Relaxed structures from a DFT study of HfCp2Cl2 adsorbed on amorphous SiO2 with 4.1 OH per nm²

They can include metastable forms and reference structures, such as a clean host or a free molecule. Learned potentials proposed many of the starting structures, and made any amorphous part.

A slab (C10Cl2H22HfO60Si29), relaxed in r2SCAN+rVV10 with the first 34 atoms held:
124
Lattice="12.0481 0 0 -0.1842 12.0409 0 0 0 32" pbc="T T F"
H 6.495 8.504 5
H 1.397 2.37 5.221
H 5.891 4.253 5.189
H 11.44 11.547 5.236
O 0.269 11.591 5.618
O 0.771 2.226 5.933
O 8.161 3.645 6.092
H 10.633 4.226 6.212
Si 6.606 3.958 6.436
Si 6.571 8.685 6.449
Si 0.771 0.764 6.654
O 7.192 10.182 6.744
H 2.94 4.14 6.884
Si 9.444 3.98 7.027
O 5.941 2.668 7.147
O 7.549 7.546 7.092
O 5.076 8.57 7.086
O 2.237 0.405 7.21
O 6.488 5.182 7.481
O 9.145 0.083 7.704
O 11.695 0.874 7.784
O 9.067 5.368 7.81
O 3.884 10.753 7.875
O 9.703 2.679 7.951
Si 7.654 6.183 7.968
Si 7.948 10.878 8
Si 3.326 0.06 8.346
Si 10.2 1.178 8.301
Si 4.285 9.267 8.312
O 8.806 9.659 8.647
O 2.967 8.441 8.835
O 6.863 11.426 9.101
O 5.329 9.28 9.562
O 2.308 11.819 9.685
Si 3.008 4.288 8.33
O 2.988 5.883 8.476
O 4.472 1.165 8.661
Si 5.366 2.517 8.671
O 4.382 3.748 8.988
O 1.8 3.564 9.135
O 7.317 6.416 9.536
Si 2.833 7.025 9.575
O 6.523 2.627 9.821
O 10.357 1.097 9.901
Si 9.196 9.465 10.213
O 1.377 6.824 10.267
O 10.687 9.983 10.48
O 11.73 3.282 10.56
O 4.116 7.032 10.584
Si 1.299 3.312 10.659
O 8.996 7.953 10.714
Si 7.113 11.488 10.705
O 9.046 3.182 10.773
Si 10.455 2.361 10.917
Si 4.956 8.399 10.909
O 7.976 0.859 11.022
Si 7.618 2.43 11.007
Si 7.65 7.076 10.967
Si 2.007 0.287 11.138
O 8.179 10.354 11.102
O 1.954 1.921 11.214
O 0.331 11.787 11.36
O 6.399 7.989 11.491
O 1.708 4.603 11.588
Si 1.153 6.134 11.724
O 5.876 11.338 11.74
O 3.973 9.268 11.848
Si 11.436 10.562 11.788
O 7.927 6.039 12.17
O 11.701 6.137 12.349
O 0.257 9.309 12.321
O 2.757 11.632 12.274
O 10.719 1.817 12.404
O 7.162 2.732 12.536
O 1.956 7.17 12.702
O 10.374 11.186 12.859
Si 3.367 10.281 12.953
Si 1.172 8.457 13.352
Si 5.959 11.276 13.39
Si 10.35 0.656 13.469
H 3.218 5.177 13.59
H 8.019 10.416 13.59
Si 8.235 6.447 13.729
O 9.688 7.2 13.738
O 8.781 0.868 13.803
Si 11.181 6.613 13.84
Si 7.453 1.81 13.871
O 2.285 9.495 13.88
O 7.115 10.241 13.877
O 4.563 10.7 13.938
O 6.255 0.726 13.982
H 7.002 8.298 14.156
H 5.324 3.77 14.398
O 7.093 7.36 14.383
O 0.143 7.773 14.406
Cl 1.277 3.187 14.496
O 8.389 5.092 14.624
C 3.659 5.231 14.57
O 11.284 0.787 14.773
H 11.863 1.564 14.822
H 11.817 4.718 14.929
H 9.312 4.961 14.918
O 11.083 5.353 14.858
H 3.512 0.856 14.983
H 7.682 3.672 15.038
C 4.768 4.47 14.999
O 7.418 2.733 15.178
C 3.214 6.016 15.652
H 2.353 6.667 15.666
C 3.461 1.229 15.995
H 5.528 1.968 16.337
Hf 2.871 3.625 16.337
C 5.038 4.818 16.349
H 1.339 0.845 16.578
C 4.526 1.816 16.706
C 2.315 1.224 16.837
C 4.073 5.764 16.752
H 5.843 4.427 16.951
H 3.984 6.205 17.733
Cl 1.238 4.588 17.793
C 4.031 2.214 17.977
C 2.674 1.814 18.062
H 4.6 2.699 18.756
H 2.017 1.986 18.898

A slab (C10Cl2H22HfO60Si29), relaxed in r2SCAN+rVV10 with the first 34 atoms held:
124
Lattice="12.0481 0 0 -0.1842 12.0409 0 0 0 32" pbc="T T F"
H 6.495 8.504 5
H 1.397 2.37 5.221
H 5.891 4.253 5.189
H 11.44 11.547 5.236
O 0.269 11.591 5.618
O 0.771 2.226 5.933
O 8.161 3.645 6.092
H 10.633 4.226 6.212
Si 6.606 3.958 6.436
Si 6.571 8.685 6.449
Si 0.771 0.764 6.654
O 7.192 10.182 6.744
H 2.94 4.14 6.884
Si 9.444 3.98 7.027
O 5.941 2.668 7.147
O 7.549 7.546 7.092
O 5.076 8.57 7.086
O 2.237 0.405 7.21
O 6.488 5.182 7.481
O 9.145 0.083 7.704
O 11.695 0.874 7.784
O 9.067 5.368 7.81
O 3.884 10.753 7.875
O 9.703 2.679 7.951
Si 7.654 6.183 7.968
Si 7.948 10.878 8
Si 3.326 0.06 8.346
Si 10.2 1.178 8.301
Si 4.285 9.267 8.312
O 8.806 9.659 8.647
O 2.967 8.441 8.835
O 6.863 11.426 9.101
O 5.329 9.28 9.562
O 2.308 11.819 9.685
Si 3.008 4.288 8.33
O 2.989 5.883 8.476
O 4.472 1.165 8.661
Si 5.366 2.516 8.671
O 4.381 3.748 8.988
O 1.8 3.565 9.136
O 7.317 6.415 9.536
Si 2.833 7.025 9.575
O 6.523 2.627 9.821
O 10.357 1.097 9.901
Si 9.196 9.465 10.213
O 1.378 6.823 10.268
O 10.687 9.982 10.48
O 11.73 3.281 10.561
O 4.116 7.031 10.583
Si 1.299 3.311 10.659
O 8.996 7.952 10.714
Si 7.113 11.488 10.705
O 9.046 3.182 10.774
Si 10.455 2.361 10.918
Si 4.956 8.398 10.909
O 7.976 0.859 11.022
Si 7.617 2.43 11.008
Si 7.651 7.075 10.967
Si 2.007 0.287 11.138
O 8.179 10.354 11.102
O 1.954 1.92 11.214
O 0.331 11.786 11.36
O 6.4 7.989 11.49
O 1.708 4.602 11.59
Si 1.153 6.133 11.724
O 5.876 11.337 11.739
O 3.973 9.267 11.848
Si 11.436 10.561 11.789
O 7.927 6.038 12.17
O 11.701 6.137 12.349
O 0.257 9.308 12.322
O 2.757 11.63 12.274
O 10.718 1.815 12.405
O 7.16 2.731 12.536
O 1.956 7.169 12.703
O 10.374 11.185 12.859
Si 3.366 10.279 12.953
Si 1.171 8.455 13.353
Si 5.958 11.275 13.39
Si 10.348 0.655 13.47
H 3.205 5.191 13.623
H 8.018 10.413 13.586
Si 8.235 6.446 13.729
O 9.687 7.199 13.738
O 8.779 0.867 13.802
Si 11.18 6.612 13.84
Si 7.451 1.809 13.871
O 2.285 9.493 13.88
O 7.115 10.24 13.877
O 4.563 10.698 13.938
O 6.254 0.725 13.982
H 7.001 8.296 14.155
H 5.301 3.75 14.399
O 7.092 7.359 14.382
O 0.142 7.771 14.407
Cl 1.268 3.183 14.49
O 8.387 5.091 14.624
C 3.649 5.222 14.602
O 11.281 0.787 14.774
H 11.86 1.565 14.82
H 11.815 4.716 14.927
H 9.31 4.959 14.918
O 11.082 5.352 14.857
H 3.479 0.837 14.952
H 7.676 3.67 15.04
C 4.753 4.445 15.014
O 7.414 2.731 15.178
C 3.213 5.991 15.699
H 2.358 6.65 15.726
C 3.43 1.195 15.969
H 5.501 1.916 16.323
Hf 2.855 3.589 16.343
C 5.03 4.766 16.369
H 1.305 0.814 16.544
C 4.497 1.765 16.689
C 2.283 1.185 16.81
C 4.073 5.712 16.793
H 5.833 4.357 16.961
Cl 1.223 4.543 17.808
H 3.99 6.137 17.781
C 2.645 1.755 18.043
C 4.004 2.149 17.965
H 4.576 2.619 18.751
H 1.987 1.92 18.881

A slab (C10Cl2H22HfO60Si29), relaxed in r2SCAN+rVV10 with the first 34 atoms held:
124
Lattice="12.0481 0 0 -0.1842 12.0409 0 0 0 32" pbc="T T F"
H 6.495 8.504 5
H 1.397 2.37 5.221
H 5.891 4.253 5.189
H 11.44 11.547 5.236
O 0.269 11.591 5.618
O 0.771 2.226 5.933
O 8.161 3.645 6.092
H 10.633 4.226 6.212
Si 6.606 3.958 6.436
Si 6.571 8.685 6.449
Si 0.771 0.764 6.654
O 7.192 10.182 6.744
H 2.94 4.14 6.884
Si 9.444 3.98 7.027
O 5.941 2.668 7.147
O 7.549 7.546 7.092
O 5.076 8.57 7.086
O 2.237 0.405 7.21
O 6.488 5.182 7.481
O 9.145 0.083 7.704
O 11.695 0.874 7.784
O 9.067 5.368 7.81
O 3.884 10.753 7.875
O 9.703 2.679 7.951
Si 7.654 6.183 7.968
Si 7.948 10.878 8
Si 3.326 0.06 8.346
Si 10.2 1.178 8.301
Si 4.285 9.267 8.312
O 8.806 9.659 8.647
O 2.967 8.441 8.835
O 6.863 11.426 9.101
O 5.329 9.28 9.562
O 2.308 11.819 9.685
Si 3.013 4.296 8.329
O 3.013 5.892 8.466
O 4.474 1.162 8.659
Si 5.366 2.514 8.67
O 4.38 3.742 8.99
O 1.795 3.602 9.146
O 7.314 6.42 9.533
Si 2.848 7.023 9.575
O 6.53 2.62 9.812
O 10.346 1.09 9.903
Si 9.201 9.464 10.211
O 1.4 6.805 10.276
O 10.692 9.982 10.477
O 11.721 3.269 10.553
O 4.129 7.032 10.583
Si 1.288 3.317 10.66
O 8.998 7.952 10.713
Si 7.111 11.483 10.704
O 9.043 3.168 10.798
Si 10.453 2.346 10.93
Si 4.961 8.402 10.913
O 7.964 0.854 11.044
Si 7.607 2.426 11.015
Si 7.652 7.076 10.963
Si 2.011 0.291 11.138
O 8.183 10.353 11.101
O 1.954 1.925 11.199
O 0.332 11.798 11.362
O 6.406 7.993 11.495
O 1.666 4.589 11.63
Si 1.155 6.14 11.74
O 5.872 11.315 11.732
Si 11.437 10.571 11.784
O 3.974 9.262 11.854
O 7.926 6.023 12.153
O 11.691 6.178 12.336
O 0.269 9.326 12.32
O 2.768 11.63 12.262
O 10.743 1.806 12.417
O 7.117 2.742 12.528
O 1.955 7.17 12.725
O 10.356 11.198 12.838
Si 3.371 10.286 12.954
Si 1.175 8.469 13.361
Si 5.968 11.254 13.381
Si 10.325 0.654 13.48
H 8.008 10.328 13.48
Si 8.251 6.407 13.712
O 9.681 7.19 13.717
O 8.78 0.965 13.826
H 2.94 4.468 13.85
Si 11.188 6.641 13.835
Si 7.404 1.839 13.875
O 2.287 9.51 13.886
O 7.127 10.215 13.856
O 4.573 10.686 13.943
O 6.269 0.696 13.977
H 0.813 2.83 13.963
H 6.984 8.22 14.166
C 1.806 2.617 14.33
C 2.922 3.475 14.266
O 7.096 7.286 14.396
O 0.12 7.817 14.406
O 8.443 5.039 14.58
O 11.265 0.655 14.779
O 11.154 5.363 14.841
C 4.009 2.838 14.905
H 9.352 4.934 14.918
C 2.213 1.42 14.981
H 5.005 3.234 15.027
H 7.632 3.676 15.058
H 1.578 0.572 15.185
O 7.29 2.763 15.18
C 3.571 1.554 15.326
H 11.288 1.371 15.433
H 11.919 5.237 15.429
H 4.183 0.808 15.808
Cl 1.891 5.582 16.323
Hf 2.362 3.226 16.686
Cl 0.036 2.635 17.096
H 5.351 2.656 17.463
C 4.44 2.878 18
H 4.451 5.098 18.096
C 3.972 4.163 18.342
H 3.554 0.86 18.357
C 3.487 1.932 18.462
C 2.742 4.017 19.035
C 2.456 2.641 19.124
H 2.12 4.821 19.394
H 1.577 2.205 19.569

A slab (C10Cl2H22HfO60Si29), relaxed in r2SCAN+rVV10 with the first 34 atoms held:
124
Lattice="12.0481 0 0 -0.1842 12.0409 0 0 0 32" pbc="T T F"
H 6.495 8.504 5
H 1.397 2.37 5.221
H 5.891 4.253 5.189
H 11.44 11.547 5.236
O 0.269 11.591 5.618
O 0.771 2.226 5.933
O 8.161 3.645 6.092
H 10.633 4.226 6.212
Si 6.606 3.958 6.436
Si 6.571 8.685 6.449
Si 0.771 0.764 6.654
O 7.192 10.182 6.744
H 2.94 4.14 6.884
Si 9.444 3.98 7.027
O 5.941 2.668 7.147
O 7.549 7.546 7.092
O 5.076 8.57 7.086
O 2.237 0.405 7.21
O 6.488 5.182 7.481
O 9.145 0.083 7.704
O 11.695 0.874 7.784
O 9.067 5.368 7.81
O 3.884 10.753 7.875
O 9.703 2.679 7.951
Si 7.654 6.183 7.968
Si 7.948 10.878 8
Si 3.326 0.06 8.346
Si 10.2 1.178 8.301
Si 4.285 9.267 8.312
O 8.806 9.659 8.647
O 2.967 8.441 8.835
O 6.863 11.426 9.101
O 5.329 9.28 9.562
O 2.308 11.819 9.685
Si 3.01 4.289 8.329
O 2.994 5.883 8.475
O 4.473 1.164 8.661
Si 5.366 2.516 8.671
O 4.382 3.747 8.989
O 1.8 3.567 9.134
O 7.317 6.415 9.536
Si 2.834 7.025 9.574
O 6.522 2.627 9.823
O 10.357 1.097 9.901
Si 9.194 9.465 10.214
O 1.376 6.822 10.261
O 10.684 9.984 10.48
O 11.73 3.282 10.558
O 4.114 7.033 10.586
Si 1.298 3.313 10.657
O 8.995 7.952 10.715
Si 7.112 11.488 10.706
O 9.046 3.182 10.773
Si 10.455 2.361 10.917
Si 4.956 8.399 10.91
O 7.978 0.859 11.02
Si 7.619 2.429 11.008
Si 7.65 7.075 10.967
Si 2.005 0.289 11.137
O 8.176 10.353 11.103
O 1.954 1.922 11.213
O 0.328 11.791 11.353
O 6.399 7.988 11.491
O 1.705 4.603 11.587
Si 1.15 6.136 11.719
O 5.875 11.344 11.742
Si 11.437 10.564 11.785
O 3.977 9.271 11.851
O 7.926 6.037 12.17
O 11.697 6.141 12.341
O 0.263 9.312 12.314
O 2.751 11.63 12.274
O 10.719 1.818 12.404
O 7.166 2.728 12.538
O 1.954 7.171 12.696
O 10.382 11.186 12.862
Si 3.365 10.282 12.954
Si 1.171 8.457 13.348
Si 5.955 11.28 13.393
Si 10.354 0.657 13.47
H 3.238 5.162 13.52
H 8.013 10.418 13.601
Si 8.234 6.445 13.729
O 9.686 7.198 13.737
O 8.784 0.856 13.799
Si 11.18 6.613 13.835
Si 7.461 1.805 13.873
O 2.286 9.492 13.88
O 7.107 10.239 13.88
O 4.557 10.709 13.941
O 6.258 0.728 13.989
H 6.997 8.294 14.154
H 5.315 3.703 14.301
O 7.091 7.357 14.383
O 0.141 7.774 14.4
Cl 1.308 3.192 14.507
C 3.71 5.226 14.484
O 8.39 5.091 14.625
O 11.284 0.797 14.776
H 11.881 1.56 14.816
O 11.085 5.349 14.848
C 4.804 4.438 14.901
H 11.827 4.727 14.934
H 9.314 4.958 14.914
H 7.691 3.669 15.035
H 3.417 0.818 15.115
O 7.44 2.728 15.18
C 3.326 6.054 15.556
H 2.489 6.735 15.579
C 3.417 1.257 16.102
C 5.128 4.812 16.232
H 5.519 1.942 16.322
Hf 2.922 3.693 16.314
C 4.207 5.799 16.639
C 4.527 1.849 16.734
H 1.304 0.994 16.779
H 5.937 4.409 16.82
C 2.303 1.349 16.981
H 4.163 6.27 17.609
Cl 1.313 4.764 17.724
C 4.095 2.343 17.995
C 2.729 2 18.154
H 4.71 2.853 18.721
H 2.11 2.248 19

A slab (C10Cl2H22HfO60Si29), relaxed in r2SCAN+rVV10 with the first 34 atoms held:
124
Lattice="12.0481 0 0 -0.1842 12.0409 0 0 0 32" pbc="T T F"
H 6.495 8.504 5
H 1.397 2.37 5.221
H 5.891 4.253 5.189
H 11.44 11.547 5.236
O 0.269 11.591 5.618
O 0.771 2.226 5.933
O 8.161 3.645 6.092
H 10.633 4.226 6.212
Si 6.606 3.958 6.436
Si 6.571 8.685 6.449
Si 0.771 0.764 6.654
O 7.192 10.182 6.744
H 2.94 4.14 6.884
Si 9.444 3.98 7.027
O 5.941 2.668 7.147
O 7.549 7.546 7.092
O 5.076 8.57 7.086
O 2.237 0.405 7.21
O 6.488 5.182 7.481
O 9.145 0.083 7.704
O 11.695 0.874 7.784
O 9.067 5.368 7.81
O 3.884 10.753 7.875
O 9.703 2.679 7.951
Si 7.654 6.183 7.968
Si 7.948 10.878 8
Si 3.326 0.06 8.346
Si 10.2 1.178 8.301
Si 4.285 9.267 8.312
O 8.806 9.659 8.647
O 2.967 8.441 8.835
O 6.863 11.426 9.101
O 5.329 9.28 9.562
O 2.308 11.819 9.685
Si 3.011 4.294 8.33
O 3.003 5.889 8.472
O 4.473 1.163 8.66
Si 5.366 2.514 8.67
O 4.38 3.744 8.989
O 1.796 3.592 9.144
O 7.314 6.42 9.533
Si 2.844 7.025 9.577
O 6.529 2.62 9.812
O 10.345 1.089 9.903
Si 9.2 9.464 10.211
O 1.396 6.814 10.281
O 10.692 9.981 10.478
O 11.721 3.268 10.554
O 4.128 7.032 10.583
Si 1.289 3.315 10.659
O 8.998 7.952 10.714
Si 7.111 11.483 10.704
O 9.043 3.169 10.797
Si 10.452 2.347 10.929
Si 4.961 8.402 10.912
O 7.963 0.854 11.045
Si 7.606 2.427 11.015
Si 7.652 7.075 10.964
Si 2.01 0.29 11.138
O 8.182 10.353 11.101
O 1.954 1.924 11.203
O 0.331 11.796 11.361
O 6.406 7.991 11.495
O 1.668 4.592 11.622
Si 1.154 6.14 11.741
O 5.871 11.314 11.731
Si 11.434 10.571 11.785
O 3.974 9.261 11.855
O 7.928 6.023 12.154
O 11.692 6.172 12.344
O 0.267 9.327 12.324
O 2.766 11.628 12.262
O 10.74 1.807 12.417
O 7.117 2.745 12.527
O 1.954 7.169 12.73
O 10.352 11.2 12.836
Si 3.371 10.286 12.954
Si 1.174 8.47 13.363
Si 5.967 11.255 13.38
Si 10.321 0.656 13.48
H 8.008 10.333 13.486
Si 8.253 6.405 13.713
O 9.684 7.188 13.721
O 8.778 0.97 13.831
Si 11.191 6.64 13.842
Si 7.4 1.843 13.875
H 2.889 4.596 13.928
O 2.288 9.509 13.886
O 7.125 10.217 13.858
O 4.571 10.688 13.943
O 6.265 0.699 13.973
H 0.779 2.929 13.987
H 6.984 8.217 14.167
C 1.777 2.713 14.338
C 2.884 3.586 14.301
O 7.098 7.283 14.397
O 0.121 7.818 14.411
O 8.447 5.036 14.579
O 11.265 0.654 14.778
C 2.203 1.495 14.936
C 3.983 2.934 14.902
H 9.354 4.932 14.922
O 11.163 5.365 14.852
H 4.977 3.335 15.029
H 1.578 0.632 15.11
H 7.624 3.677 15.063
O 7.278 2.765 15.181
C 3.563 1.629 15.274
H 11.285 1.364 15.438
H 11.909 5.262 15.468
H 4.185 0.872 15.723
Cl 1.845 5.595 16.456
Hf 2.344 3.23 16.712
Cl 0.024 2.607 17.109
H 5.347 2.685 17.448
C 4.434 2.857 17.998
H 3.596 0.801 18.247
H 4.394 5.068 18.219
C 3.505 1.864 18.41
C 3.938 4.109 18.413
C 2.46 2.511 19.113
C 2.715 3.896 19.1
H 1.593 2.03 19.535
H 2.076 4.664 19.507
